Relaxed structures from a DFT study of an adlayer of CN on Si-terminated tetragonal MoSi2(112)

They can include metastable forms and reference structures, such as a clean host or a free molecule. Learned potentials proposed many of the starting structures, and made any amorphous part.

A slab (C14Mo24N14Si60), relaxed in rev-vdW-DF2 with the first 48 atoms held:
112
Lattice="12.8556 0 0 -3.222 9.6417 0 0 0 25" pbc="T T F"
Si 3.178 3.18 6
Si 9.606 3.18 6
Si -0.039 6.394 6
Si 6.389 6.394 6
Si 3.172 9.608 6
Si 9.6 9.608 6
Si 5.609 2.397 6.673
Si 12.036 2.397 6.673
Si 2.392 5.611 6.673
Si 8.82 5.611 6.673
Si -0.825 8.825 6.673
Si 5.603 8.825 6.673
Mo 1.581 1.583 7.321
Mo 8.009 1.583 7.321
Mo 4.793 4.797 7.321
Mo 11.22 4.797 7.321
Mo 1.576 8.011 7.321
Mo 8.004 8.011 7.321
Si 3.982 0.769 7.968
Si 10.41 0.769 7.968
Si 0.765 3.983 7.968
Si 7.193 3.983 7.968
Si 3.977 7.197 7.968
Si 10.404 7.197 7.968
Si 3.196 3.199 8.641
Si 9.624 3.199 8.641
Si -0.02 6.413 8.641
Si 6.407 6.413 8.641
Si 3.191 9.627 8.641
Si 9.619 9.627 8.641
Mo 5.597 2.385 9.289
Mo 12.024 2.385 9.289
Mo 2.38 5.599 9.289
Mo 8.808 5.599 9.289
Mo -0.836 8.813 9.289
Mo 5.591 8.813 9.289
Si 1.57 1.571 9.937
Si 7.997 1.571 9.937
Si 4.781 4.785 9.937
Si 11.209 4.785 9.937
Si 1.564 7.999 9.937
Si 7.992 7.999 9.937
Si 4 0.787 10.609
Si 10.428 0.787 10.609
Si 0.784 4.001 10.609
Si 7.212 4.001 10.609
Si 3.995 7.215 10.609
Si 10.423 7.215 10.609
Mo 6.414 6.383 11.229
Mo 3.176 3.168 11.253
Mo 9.619 3.212 11.273
Mo -0.044 6.428 11.292
Mo 9.621 9.617 11.323
Mo 6.376 0.002 11.447
Si -0.724 2.32 11.773
Si 2.378 5.542 11.944
Si -0.818 8.847 11.897
Si 5.62 2.405 11.967
Si 8.748 5.632 11.955
Si 5.556 8.775 11.963
Si 1.501 8.022 12.448
Si 1.579 1.578 12.542
Si 11.064 4.987 12.526
Si 8.023 8.024 12.485
Si 8.063 1.653 12.582
Si 4.862 4.778 12.551
Mo 0.612 3.965 13.134
Mo 10.432 0.707 13.154
C 11.176 3.226 13.163
Mo 4.032 7.128 13.226
Mo -2.415 7.296 13.206
Mo 7.341 4.07 13.34
Mo 3.933 0.934 13.355
Si 0.006 0.157 13.934
Si 2.843 3.062 13.926
Si -0.137 6.325 13.954
C 2.119 7.525 14.141
Si 2.704 9.335 14.197
N 4.183 4.128 14.257
N 10.733 2.586 14.388
Si 6.055 8.44 14.385
Si 8.934 2.584 14.629
Si 5.535 2.896 14.605
Si -1 9.062 14.577
Si 8.879 5.419 14.79
C 4.016 5.49 14.757
C 9.268 7.378 14.841
Si 5.943 5.984 14.881
N 1.35 6.678 14.953
C 0.405 3.491 15.119
N 1.716 3.881 15.115
C 3.244 1.312 15.318
Si 12.153 2.085 15.373
C 4.67 9.076 15.473
N 6.883 0.037 15.748
Si 2.383 5.468 15.707
N 8.464 7.04 15.7
N 10.061 4.907 15.985
C -0.958 8.402 16.297
N 2.787 1.546 16.389
C 8.807 2.1 16.393
C 5.531 2.85 16.446
C 10.905 4.508 16.718
C 5.905 6.383 16.692
C 11.792 1.247 16.944
N -0.961 7.825 17.312
N 8.685 1.889 17.532
C 2.304 5.505 17.517
N 5.591 2.98 17.604
N 5.77 6.699 17.807
N 11.762 0.534 17.866
N 2.27 5.533 18.68

A slab (C14Mo24N14Si60), relaxed in rev-vdW-DF2 with the first 48 atoms held:
112
Lattice="12.8556 0 0 -3.222 9.6417 0 0 0 25" pbc="T T F"
Si 3.178 3.18 6
Si 9.606 3.18 6
Si -0.039 6.394 6
Si 6.389 6.394 6
Si 3.172 9.608 6
Si 9.6 9.608 6
Si 5.609 2.397 6.673
Si 12.036 2.397 6.673
Si 2.392 5.611 6.673
Si 8.82 5.611 6.673
Si -0.825 8.825 6.673
Si 5.603 8.825 6.673
Mo 1.581 1.583 7.321
Mo 8.009 1.583 7.321
Mo 4.793 4.797 7.321
Mo 11.22 4.797 7.321
Mo 1.576 8.011 7.321
Mo 8.004 8.011 7.321
Si 3.982 0.769 7.968
Si 10.41 0.769 7.968
Si 0.765 3.983 7.968
Si 7.193 3.983 7.968
Si 3.977 7.197 7.968
Si 10.404 7.197 7.968
Si 3.196 3.199 8.641
Si 9.624 3.199 8.641
Si -0.02 6.413 8.641
Si 6.407 6.413 8.641
Si 3.191 9.627 8.641
Si 9.619 9.627 8.641
Mo 5.597 2.385 9.289
Mo 12.024 2.385 9.289
Mo 2.38 5.599 9.289
Mo 8.808 5.599 9.289
Mo -0.836 8.813 9.289
Mo 5.591 8.813 9.289
Si 1.57 1.571 9.937
Si 7.997 1.571 9.937
Si 4.781 4.785 9.937
Si 11.209 4.785 9.937
Si 1.564 7.999 9.937
Si 7.992 7.999 9.937
Si 4 0.787 10.609
Si 10.428 0.787 10.609
Si 0.784 4.001 10.609
Si 7.212 4.001 10.609
Si 3.995 7.215 10.609
Si 10.423 7.215 10.609
Mo 3.186 3.176 11.332
Mo 9.629 3.226 11.264
Mo -0.023 6.437 11.304
Mo 6.409 6.441 11.34
Mo -3.215 9.621 11.342
Mo 3.167 9.592 11.361
Si -0.793 2.43 11.833
Si 2.535 5.519 11.816
Si 5.603 2.384 11.854
Si 8.794 5.612 11.919
Si -0.861 8.789 11.926
Si 5.595 8.815 11.895
Si 4.881 4.785 12.463
Si 11.154 4.843 12.54
Si 1.475 8.233 12.589
Si 1.54 1.634 12.73
Si 7.988 1.551 12.692
Si 7.957 8.028 12.781
Mo 10.391 0.993 13.031
Mo 7.203 3.93 13.072
Mo 0.751 4.093 13.14
C 1.505 6.439 13.17
Mo 4.01 0.874 13.317
Mo 3.949 7.14 13.265
Mo 10.363 7.149 13.274
Si 9.396 3.154 13.91
Si -2.881 9.476 13.912
Si 6.335 0.157 14.037
Si 3.363 3.399 14.011
Si 6.386 6.065 14.107
C -1.169 4.174 14.263
N 0.968 5.904 14.405
C 7.444 8.987 14.41
C 0.877 2.342 14.482
Si 5.819 2.525 14.557
Si 8.617 5.669 14.632
Si 5.616 9.216 14.609
N 11.662 0.323 14.706
Si -0.838 5.967 14.739
Si -0.779 9.057 14.675
N 10.977 3.064 14.802
C 3.792 5.354 14.787
N 1.825 3.244 14.893
C 2.931 8.199 14.977
N 4.898 6.038 15.06
C 9.671 7.532 15.236
C 3.65 0.888 15.403
Si 12.113 1.904 15.435
Si 2.224 5.871 15.703
N 2.407 7.613 15.945
C -0.581 7.801 16.061
C 8.6 0.284 16.294
C 8.975 4.975 16.303
N 9.402 7.859 16.344
C 5.707 2.83 16.366
N -0.586 6.689 16.502
N 3.382 0.859 16.559
C -0.582 1.806 17.237
N 8.428 0.81 17.323
N 9.307 4.441 17.287
C 1.755 5.052 17.254
N 5.638 3.268 17.446
N 1.525 4.521 18.264
N -0.441 1.69 18.387

A slab (C16Mo24N16Si60), relaxed in rev-vdW-DF2 with the first 48 atoms held:
116
Lattice="12.8556 0 0 -3.222 9.6417 0 0 0 25" pbc="T T F"
Si 3.178 3.18 6
Si 9.606 3.18 6
Si -0.039 6.394 6
Si 6.389 6.394 6
Si 3.172 9.608 6
Si 9.6 9.608 6
Si 5.609 2.397 6.673
Si 12.036 2.397 6.673
Si 2.392 5.611 6.673
Si 8.82 5.611 6.673
Si -0.825 8.825 6.673
Si 5.603 8.825 6.673
Mo 1.581 1.583 7.321
Mo 8.009 1.583 7.321
Mo 4.793 4.797 7.321
Mo 11.22 4.797 7.321
Mo 1.576 8.011 7.321
Mo 8.004 8.011 7.321
Si 3.982 0.769 7.968
Si 10.41 0.769 7.968
Si 0.765 3.983 7.968
Si 7.193 3.983 7.968
Si 3.977 7.197 7.968
Si 10.404 7.197 7.968
Si 3.196 3.199 8.641
Si 9.624 3.199 8.641
Si -0.02 6.413 8.641
Si 6.407 6.413 8.641
Si 3.191 9.627 8.641
Si 9.619 9.627 8.641
Mo 5.597 2.385 9.289
Mo 12.024 2.385 9.289
Mo 2.38 5.599 9.289
Mo 8.808 5.599 9.289
Mo -0.836 8.813 9.289
Mo 5.591 8.813 9.289
Si 1.57 1.571 9.937
Si 7.997 1.571 9.937
Si 4.781 4.785 9.937
Si 11.209 4.785 9.937
Si 1.564 7.999 9.937
Si 7.992 7.999 9.937
Si 4 0.787 10.609
Si 10.428 0.787 10.609
Si 0.784 4.001 10.609
Si 7.212 4.001 10.609
Si 3.995 7.215 10.609
Si 10.423 7.215 10.609
Mo 9.6 3.219 11.168
Mo 3.215 3.166 11.303
Mo -0.045 6.417 11.324
Mo 6.419 6.442 11.302
Mo 9.616 9.596 11.28
Mo 3.171 9.58 11.417
Si -0.812 2.448 11.836
Si 2.536 5.486 11.831
Si 5.601 2.377 11.908
Si 8.791 5.624 11.912
Si -0.859 8.779 11.926
Si 5.574 8.815 11.966
Si 4.916 4.786 12.445
Si 11.105 4.814 12.507
Si 1.569 1.595 12.608
Si 8.07 1.616 12.598
Si 1.475 8.188 12.633
Si 7.96 8.092 12.709
Mo 10.425 1.094 13.07
Mo 0.767 4.001 13.127
Mo 7.267 3.981 13.141
C 1.42 6.36 13.172
Mo 3.968 7.025 13.336
Mo 3.976 0.849 13.352
Mo 10.349 7.253 13.387
Si 0.166 0.041 13.764
Si 3.253 3.281 14.027
Si 6.349 0.16 14.083
C -1.335 4.073 14.183
C 7.332 9.075 14.343
N 0.885 5.806 14.41
Si 6.268 5.859 14.366
Si 9.031 2.742 14.548
Si 8.773 5.539 14.544
Si 5.919 2.462 14.595
N 10.833 2.885 14.608
C 0.611 2.529 14.718
Si -0.937 5.821 14.739
N 11.556 0.344 14.771
C 3.624 5.128 14.805
Si -0.82 9.077 14.86
N 1.73 3.105 14.989
C 3.018 8.126 14.954
Si 5.965 8.055 14.997
N 4.698 5.808 15.156
C 9.556 7.513 15.312
C 4.078 0.601 15.45
Si 11.945 1.878 15.717
Si 2.139 5.836 15.712
N 2.396 7.559 15.893
N 8.667 1.928 16.05
C -0.476 7.661 16.148
C 1.357 0.275 16.201
C 5.54 2.985 16.323
C 8.876 5.027 16.313
N 9.125 7.742 16.387
N -0.607 6.533 16.496
N 4.159 0.443 16.622
N 0.483 0.867 16.7
C 5.72 8.09 16.805
C 8.123 1.413 16.975
C 11.386 2.554 17.32
N 5.261 3.555 17.302
C 1.69 4.998 17.262
N 8.765 4.652 17.414
N 5.601 8.001 17.962
N 1.478 4.384 18.228
N 11.146 3.063 18.34

A slab (C16Mo24N16Si60), relaxed in rev-vdW-DF2 with the first 48 atoms held:
116
Lattice="12.8556 0 0 -3.222 9.6417 0 0 0 25" pbc="T T F"
Si 3.178 3.18 6
Si 9.606 3.18 6
Si -0.039 6.394 6
Si 6.389 6.394 6
Si 3.172 9.608 6
Si 9.6 9.608 6
Si 5.609 2.397 6.673
Si 12.036 2.397 6.673
Si 2.392 5.611 6.673
Si 8.82 5.611 6.673
Si -0.825 8.825 6.673
Si 5.603 8.825 6.673
Mo 1.581 1.583 7.321
Mo 8.009 1.583 7.321
Mo 4.793 4.797 7.321
Mo 11.22 4.797 7.321
Mo 1.576 8.011 7.321
Mo 8.004 8.011 7.321
Si 3.982 0.769 7.968
Si 10.41 0.769 7.968
Si 0.765 3.983 7.968
Si 7.193 3.983 7.968
Si 3.977 7.197 7.968
Si 10.404 7.197 7.968
Si 3.196 3.199 8.641
Si 9.624 3.199 8.641
Si -0.02 6.413 8.641
Si 6.407 6.413 8.641
Si 3.191 9.627 8.641
Si 9.619 9.627 8.641
Mo 5.597 2.385 9.289
Mo 12.024 2.385 9.289
Mo 2.38 5.599 9.289
Mo 8.808 5.599 9.289
Mo -0.836 8.813 9.289
Mo 5.591 8.813 9.289
Si 1.57 1.571 9.937
Si 7.997 1.571 9.937
Si 4.781 4.785 9.937
Si 11.209 4.785 9.937
Si 1.564 7.999 9.937
Si 7.992 7.999 9.937
Si 4 0.787 10.609
Si 10.428 0.787 10.609
Si 0.784 4.001 10.609
Si 7.212 4.001 10.609
Si 3.995 7.215 10.609
Si 10.423 7.215 10.609
Mo 9.6 3.22 11.168
Mo 3.215 3.166 11.303
Mo -0.045 6.417 11.324
Mo 6.419 6.441 11.302
Mo 9.616 9.596 11.281
Mo 3.171 9.58 11.417
Si -0.813 2.449 11.835
Si 2.536 5.486 11.831
Si 5.601 2.377 11.908
Si 8.79 5.624 11.913
Si -0.859 8.779 11.927
Si 5.575 8.814 11.965
Si 4.916 4.786 12.446
Si 11.105 4.815 12.507
Si 1.569 1.596 12.608
Si 8.071 1.616 12.596
Si 1.475 8.187 12.634
Si 7.96 8.092 12.71
Mo 10.426 1.094 13.069
Mo 0.765 4.001 13.126
Mo 7.267 3.98 13.142
C 1.419 6.359 13.173
Mo 3.968 7.024 13.335
Mo 3.976 0.849 13.352
Mo 10.349 7.254 13.389
Si 0.165 0.041 13.765
Si 3.253 3.279 14.027
Si 6.349 0.161 14.084
C -1.336 4.072 14.181
C 7.331 9.077 14.344
N 0.884 5.805 14.41
Si 6.267 5.858 14.368
Si 9.029 2.741 14.548
Si 8.771 5.539 14.545
Si 5.918 2.462 14.596
N 10.832 2.884 14.604
C 0.615 2.521 14.71
Si -0.938 5.819 14.741
N 11.555 0.346 14.771
C 3.623 5.127 14.804
Si -0.821 9.079 14.864
N 1.73 3.104 14.987
C 3.017 8.127 14.953
Si 5.964 8.055 14.995
N 4.697 5.806 15.157
C 9.555 7.514 15.313
C 4.079 0.6 15.451
Si 11.947 1.881 15.714
Si 2.138 5.834 15.712
N 2.395 7.558 15.891
N 8.673 1.929 16.053
C -0.478 7.662 16.149
C 1.355 0.276 16.205
C 5.544 2.982 16.325
C 8.868 5.03 16.315
N 9.123 7.743 16.389
N -0.605 6.532 16.496
N 4.16 0.441 16.623
N 0.477 0.866 16.701
C 5.703 8.094 16.802
C 8.163 1.439 17.01
C 11.408 2.592 17.309
N 5.272 3.551 17.308
C 1.698 5.001 17.266
N 8.751 4.655 17.416
N 5.565 8.008 17.956
N 1.503 4.392 18.239
N 11.191 3.143 18.311

A slab (C16Mo24N16Si60), relaxed in rev-vdW-DF2 with the first 48 atoms held:
116
Lattice="12.8556 0 0 -3.222 9.6417 0 0 0 25" pbc="T T F"
Si 3.178 3.18 6
Si 9.606 3.18 6
Si -0.039 6.394 6
Si 6.389 6.394 6
Si 3.172 9.608 6
Si 9.6 9.608 6
Si 5.609 2.397 6.673
Si 12.036 2.397 6.673
Si 2.392 5.611 6.673
Si 8.82 5.611 6.673
Si -0.825 8.825 6.673
Si 5.603 8.825 6.673
Mo 1.581 1.583 7.321
Mo 8.009 1.583 7.321
Mo 4.793 4.797 7.321
Mo 11.22 4.797 7.321
Mo 1.576 8.011 7.321
Mo 8.004 8.011 7.321
Si 3.982 0.769 7.968
Si 10.41 0.769 7.968
Si 0.765 3.983 7.968
Si 7.193 3.983 7.968
Si 3.977 7.197 7.968
Si 10.404 7.197 7.968
Si 3.196 3.199 8.641
Si 9.624 3.199 8.641
Si -0.02 6.413 8.641
Si 6.407 6.413 8.641
Si 3.191 9.627 8.641
Si 9.619 9.627 8.641
Mo 5.597 2.385 9.289
Mo 12.024 2.385 9.289
Mo 2.38 5.599 9.289
Mo 8.808 5.599 9.289
Mo -0.836 8.813 9.289
Mo 5.591 8.813 9.289
Si 1.57 1.571 9.937
Si 7.997 1.571 9.937
Si 4.781 4.785 9.937
Si 11.209 4.785 9.937
Si 1.564 7.999 9.937
Si 7.992 7.999 9.937
Si 4 0.787 10.609
Si 10.428 0.787 10.609
Si 0.784 4.001 10.609
Si 7.212 4.001 10.609
Si 3.995 7.215 10.609
Si 10.423 7.215 10.609
Mo -0.059 6.44 11.242
Mo 6.416 6.406 11.237
Mo 3.2 3.19 11.251
Mo 9.627 3.206 11.277
Mo 3.168 9.614 11.444
Mo 9.613 9.598 11.428
Si -0.674 2.313 11.764
Si 5.62 2.389 11.936
Si 2.382 5.549 11.943
Si 8.778 5.617 11.876
Si -0.839 8.82 11.968
Si 5.572 8.8 11.974
Si 1.481 8.004 12.437
Si 11.143 4.971 12.48
Si 8.049 1.642 12.575
Si 4.914 4.79 12.557
Si 8.002 7.971 12.563
Si 1.369 1.555 12.996
Mo 0.569 4.041 13.035
C 11.133 3.192 13.149
Mo 10.438 0.915 13.165
Mo 7.321 4.008 13.16
Mo 4.064 7.086 13.29
Mo 10.386 7.149 13.285
Mo 3.955 0.935 13.379
Si 3.022 3.127 13.74
C 2.097 7.452 14.129
Si 2.663 9.262 14.195
Si -2.867 9.379 14.239
N 4.263 4.219 14.309
Si -0.345 6.186 14.287
N 10.624 2.738 14.412
Si 6.34 6.122 14.42
Si 8.76 5.605 14.496
Si 6.011 8.508 14.502
C 0.723 2.607 14.636
Si 8.85 2.802 14.644
Si 5.598 2.954 14.6
C 3.739 5.492 14.616
N 11.742 0.513 14.894
N 1.723 3.594 14.884
N 1.294 6.623 14.899
Si -0.691 9.118 14.854
C 7.38 9.506 15.036
C 9.71 7.535 15.251
C 3.461 1.299 15.384
Si 12.018 2.336 15.642
Si 2.149 5.236 15.585
C 4.651 9.207 15.646
C -0.762 5.094 15.76
N 3.537 9.617 15.791
N 8.947 5.09 16.162
C 8.905 2.049 16.333
N -1.018 4.07 16.286
C 5.985 6.162 16.258
C 5.747 2.836 16.425
N 9.407 7.856 16.355
N 3.073 1.499 16.488
C -0.393 8.286 16.467
N 9.108 1.508 17.347
C 12.235 1.592 17.301
C 8.992 4.864 17.334
C 2.125 5.111 17.393
N 5.691 6.395 17.366
N -0.205 7.701 17.458
N 5.987 2.828 17.567
N -0.334 1.083 18.308
N 2.137 4.988 18.55

A slab (C16Mo24N16Si60), relaxed in rev-vdW-DF2 with the first 48 atoms held:
116
Lattice="12.8556 0 0 -3.222 9.6417 0 0 0 25" pbc="T T F"
Si 3.178 3.18 6
Si 9.606 3.18 6
Si -0.039 6.394 6
Si 6.389 6.394 6
Si 3.172 9.608 6
Si 9.6 9.608 6
Si 5.609 2.397 6.673
Si 12.036 2.397 6.673
Si 2.392 5.611 6.673
Si 8.82 5.611 6.673
Si -0.825 8.825 6.673
Si 5.603 8.825 6.673
Mo 1.581 1.583 7.321
Mo 8.009 1.583 7.321
Mo 4.793 4.797 7.321
Mo 11.22 4.797 7.321
Mo 1.576 8.011 7.321
Mo 8.004 8.011 7.321
Si 3.982 0.769 7.968
Si 10.41 0.769 7.968
Si 0.765 3.983 7.968
Si 7.193 3.983 7.968
Si 3.977 7.197 7.968
Si 10.404 7.197 7.968
Si 3.196 3.199 8.641
Si 9.624 3.199 8.641
Si -0.02 6.413 8.641
Si 6.407 6.413 8.641
Si 3.191 9.627 8.641
Si 9.619 9.627 8.641
Mo 5.597 2.385 9.289
Mo 12.024 2.385 9.289
Mo 2.38 5.599 9.289
Mo 8.808 5.599 9.289
Mo -0.836 8.813 9.289
Mo 5.591 8.813 9.289
Si 1.57 1.571 9.937
Si 7.997 1.571 9.937
Si 4.781 4.785 9.937
Si 11.209 4.785 9.937
Si 1.564 7.999 9.937
Si 7.992 7.999 9.937
Si 4 0.787 10.609
Si 10.428 0.787 10.609
Si 0.784 4.001 10.609
Si 7.212 4.001 10.609
Si 3.995 7.215 10.609
Si 10.423 7.215 10.609
Mo -0.041 6.426 11.243
Mo 3.183 3.187 11.266
Mo 9.62 3.231 11.266
Mo 6.418 6.42 11.252
Mo 3.167 9.609 11.367
Mo 9.61 9.603 11.409
Si -0.716 2.329 11.757
Si 5.619 2.371 11.932
Si 8.782 5.608 11.897
Si 5.581 8.81 11.901
Si 2.391 5.553 11.952
Si -0.821 8.805 11.958
Si 1.509 8.014 12.447
Si 11.13 4.96 12.488
Si 8.017 1.642 12.59
Si 4.928 4.789 12.576
Si 7.96 8.043 12.804
Si 1.397 1.567 12.851
Mo 0.563 4.044 13.034
Mo 10.384 0.976 13.082
Mo 7.293 3.967 13.136
C 11.059 3.158 13.161
Mo 10.45 7.163 13.284
Mo 3.969 0.905 13.356
Mo 4.103 7.12 13.37
Si 3.011 3.065 13.779
Si -2.891 9.45 14.098
C 2.065 7.42 14.161
N 4.221 4.191 14.331
Si -0.393 6.143 14.319
Si 2.596 9.205 14.338
N 10.53 2.728 14.437
Si 8.603 5.838 14.401
Si 6.293 6.086 14.437
Si 5.689 8.793 14.54
C 7.491 9.011 14.51
C 0.66 2.526 14.563
Si 5.6 2.97 14.587
C 3.697 5.462 14.628
N 11.651 0.381 14.768
Si -0.747 9.076 14.755
Si 8.827 3.161 14.868
N 1.662 3.507 14.872
N 1.257 6.554 14.881
C 9.8 7.457 15.282
C 3.454 1.297 15.354
Si 11.931 2.177 15.575
Si 2.093 5.16 15.567
C -0.753 4.991 15.768
C 4.48 9.459 15.812
N 8.988 4.885 15.945
N 3.31 9.621 16.02
N -1.004 3.953 16.267
C 6.038 6.157 16.28
C 8.869 2.08 16.389
C 5.762 2.866 16.416
N 9.489 7.696 16.401
C -0.396 8.321 16.398
N 3.113 1.545 16.462
C 12.177 1.45 17.236
C 9.046 4.865 17.158
N 9.072 1.336 17.265
C 2.095 5.051 17.377
N 5.82 6.402 17.402
N -0.117 7.779 17.392
N 6.051 2.9 17.546
N 12.46 0.954 18.25
N 2.136 4.954 18.537

A slab (C18Mo24N18Si60), relaxed in rev-vdW-DF2 with the first 48 atoms held:
120
Lattice="12.8556 0 0 -3.222 9.6417 0 0 0 25" pbc="T T F"
Si 3.178 3.18 6
Si 9.606 3.18 6
Si -0.039 6.394 6
Si 6.389 6.394 6
Si 3.172 9.608 6
Si 9.6 9.608 6
Si 5.609 2.397 6.673
Si 12.036 2.397 6.673
Si 2.392 5.611 6.673
Si 8.82 5.611 6.673
Si -0.825 8.825 6.673
Si 5.603 8.825 6.673
Mo 1.581 1.583 7.321
Mo 8.009 1.583 7.321
Mo 4.793 4.797 7.321
Mo 11.22 4.797 7.321
Mo 1.576 8.011 7.321
Mo 8.004 8.011 7.321
Si 3.982 0.769 7.968
Si 10.41 0.769 7.968
Si 0.765 3.983 7.968
Si 7.193 3.983 7.968
Si 3.977 7.197 7.968
Si 10.404 7.197 7.968
Si 3.196 3.199 8.641
Si 9.624 3.199 8.641
Si -0.02 6.413 8.641
Si 6.407 6.413 8.641
Si 3.191 9.627 8.641
Si 9.619 9.627 8.641
Mo 5.597 2.385 9.289
Mo 12.024 2.385 9.289
Mo 2.38 5.599 9.289
Mo 8.808 5.599 9.289
Mo -0.836 8.813 9.289
Mo 5.591 8.813 9.289
Si 1.57 1.571 9.937
Si 7.997 1.571 9.937
Si 4.781 4.785 9.937
Si 11.209 4.785 9.937
Si 1.564 7.999 9.937
Si 7.992 7.999 9.937
Si 4 0.787 10.609
Si 10.428 0.787 10.609
Si 0.784 4.001 10.609
Si 7.212 4.001 10.609
Si 3.995 7.215 10.609
Si 10.423 7.215 10.609
Mo 9.612 3.213 11.194
Mo 0.038 0.024 11.313
Mo 3.199 3.179 11.309
Mo -0.075 6.435 11.26
Mo 6.418 6.382 11.341
Mo 3.158 9.594 11.35
Si 5.835 8.692 11.824
Si 5.595 2.345 11.87
Si 11.982 2.449 11.88
Si 2.375 5.624 11.866
Si 8.783 5.669 11.93
Si -0.845 8.801 11.97
Si 11.087 4.941 12.444
Si 7.964 1.693 12.508
Si 4.827 4.784 12.458
Si 1.48 8.049 12.568
Si 1.54 1.651 12.878
Mo 10.295 0.836 13.05
Mo 7.256 3.964 13.07
Mo 0.732 4.177 13.139
Mo 3.998 7.107 13.22
C 4.746 9.521 13.171
Si 7.756 7.925 13.384
Mo 4.102 0.915 13.554
Mo 10.355 7.287 13.6
Si 3.419 3.304 13.841
Si 9.598 9.619 13.753
C -1.282 4.207 14.038
Si 6.439 6.024 14.128
Si 9.288 2.921 14.247
C 1.951 7.307 14.193
Si 5.809 2.649 14.535
N 4.361 8.987 14.492
C 0.783 2.627 14.556
C 3.881 5.317 14.632
Si 8.691 5.573 14.673
N 1.229 6.161 14.716
N 10.958 3.292 14.803
Si -0.589 6.003 14.765
C 7.293 9.263 14.8
N 11.567 0.592 14.859
N 1.907 3.462 14.87
Si 2.514 9.017 14.869
Si -0.766 9.073 14.922
N 4.929 6.062 14.996
C 3.773 1.277 15.585
Si 2.291 5.065 15.591
C 9.793 7.572 15.589
Si 5.696 9.063 15.744
N 8.66 2.158 15.78
Si -0.724 2.196 15.869
C 1.374 0.394 16.165
C 5.858 3.1 16.319
C 8.576 1.142 16.362
C -0.516 4.99 16.413
C 8.912 5.03 16.42
C -0.083 8.102 16.381
N 0.658 1.169 16.664
N 3.628 1.515 16.732
N 9.465 7.81 16.695
C 2.751 9.112 16.704
N -0.288 3.906 16.803
C 5.762 7.82 17.062
C 11.054 1.729 17.333
N 0.21 7.471 17.319
N 6 3.605 17.363
C 2.504 5.173 17.385
N 9.191 4.575 17.459
N 3.076 9.239 17.817
N 5.979 7.06 17.917
N 10.433 1.269 18.203
N 2.735 5.234 18.525

A slab (C18Mo24N18Si60), relaxed in rev-vdW-DF2 with the first 48 atoms held:
120
Lattice="12.8556 0 0 -3.222 9.6417 0 0 0 25" pbc="T T F"
Si 3.178 3.18 6
Si 9.606 3.18 6
Si -0.039 6.394 6
Si 6.389 6.394 6
Si 3.172 9.608 6
Si 9.6 9.608 6
Si 5.609 2.397 6.673
Si 12.036 2.397 6.673
Si 2.392 5.611 6.673
Si 8.82 5.611 6.673
Si -0.825 8.825 6.673
Si 5.603 8.825 6.673
Mo 1.581 1.583 7.321
Mo 8.009 1.583 7.321
Mo 4.793 4.797 7.321
Mo 11.22 4.797 7.321
Mo 1.576 8.011 7.321
Mo 8.004 8.011 7.321
Si 3.982 0.769 7.968
Si 10.41 0.769 7.968
Si 0.765 3.983 7.968
Si 7.193 3.983 7.968
Si 3.977 7.197 7.968
Si 10.404 7.197 7.968
Si 3.196 3.199 8.641
Si 9.624 3.199 8.641
Si -0.02 6.413 8.641
Si 6.407 6.413 8.641
Si 3.191 9.627 8.641
Si 9.619 9.627 8.641
Mo 5.597 2.385 9.289
Mo 12.024 2.385 9.289
Mo 2.38 5.599 9.289
Mo 8.808 5.599 9.289
Mo -0.836 8.813 9.289
Mo 5.591 8.813 9.289
Si 1.57 1.571 9.937
Si 7.997 1.571 9.937
Si 4.781 4.785 9.937
Si 11.209 4.785 9.937
Si 1.564 7.999 9.937
Si 7.992 7.999 9.937
Si 4 0.787 10.609
Si 10.428 0.787 10.609
Si 0.784 4.001 10.609
Si 7.212 4.001 10.609
Si 3.995 7.215 10.609
Si 10.423 7.215 10.609
Mo 9.621 3.202 11.2
Mo -0.042 6.429 11.244
Mo 6.413 6.397 11.226
Mo 3.192 3.181 11.273
Mo 3.168 9.625 11.341
Mo 9.629 9.63 11.411
Si 5.73 8.693 11.829
Si 5.599 2.392 11.947
Si 11.971 2.403 11.891
Si 2.436 5.601 11.909
Si 8.792 5.645 11.864
Si -0.824 8.808 11.971
Si 11.086 4.941 12.413
Si 7.971 1.715 12.513
Si 1.51 8.071 12.531
Si 4.921 4.815 12.582
Si 7.924 7.917 12.754
Si 1.395 1.629 12.9
Mo 10.33 0.742 13.126
Mo 7.346 4.021 13.1
Mo 0.676 4.173 13.109
C 4.804 9.593 13.245
Mo 4.048 7.123 13.342
Mo 10.386 7.219 13.343
Mo 4.039 0.884 13.446
Si 3.142 3.089 13.779
C -1.199 4.275 14.007
Si -3.088 9.493 14.051
Si 9.35 2.908 14.246
Si 6.372 6.317 14.23
C 1.992 7.433 14.192
N 4.332 4.273 14.305
Si 8.655 5.721 14.498
C 0.826 2.609 14.602
Si 5.697 2.98 14.631
C 3.742 5.517 14.611
N 4.386 9.154 14.599
Si -0.555 6.203 14.701
Si -0.885 9.119 14.707
N 10.997 3.406 14.821
N 1.82 3.59 14.866
N 1.218 6.456 14.879
Si 2.531 9.162 14.855
C 10.368 0.085 14.968
N 11.646 0.656 14.973
C 9.57 7.571 15.274
C 3.448 1.341 15.402
Si -0.711 2.275 15.582
Si 2.2 5.207 15.635
Si 5.581 9.531 15.932
C 5.975 5.949 16.024
C 8.771 2.551 16.14
N 8.704 5.037 16.218
N 9.125 7.82 16.346
C -0.881 5.569 16.424
C -0.678 8.533 16.438
N 3.042 1.643 16.472
C 5.735 2.732 16.452
C 8.682 3.922 16.625
N 8.529 1.452 16.681
C 2.547 9.016 16.694
N 5.568 5.601 17.063
C -0.703 2.108 17.386
N -1.159 5.015 17.411
C 2.21 5.073 17.437
C 5.71 8.525 17.435
N -0.532 8.181 17.541
N 5.945 2.537 17.583
N 2.616 8.806 17.838
N 12.133 1.825 18.515
N 6.011 8.179 18.504
N 2.258 4.972 18.596
